Relaxed crystal structures

AgPbO2 (R-3m), relaxed in r2SCAN:
{"group": "R-3m", "cell": {"a": 3.519, "c": 16.535}, "sites": [["Pb", "3a", 0, 0, 0], ["Ag", "3b", 0, 0, 0.5], ["O", "6c", 0, 0, 0.2539]]}

Ag3O4 (Cmmm), relaxed in r2SCAN:
{"group": "Cmmm", "cell": {"a": 8.978, "b": 6.387, "c": 3.232}, "sites": [["Ag", "2b", 0.5, 0, 0], ["Ag", "4f", 0.25, 0.25, 0.5], ["O", "4g", 0.256, 0, 0], ["O", "4j", 0, 0.2893, 0.5]]}
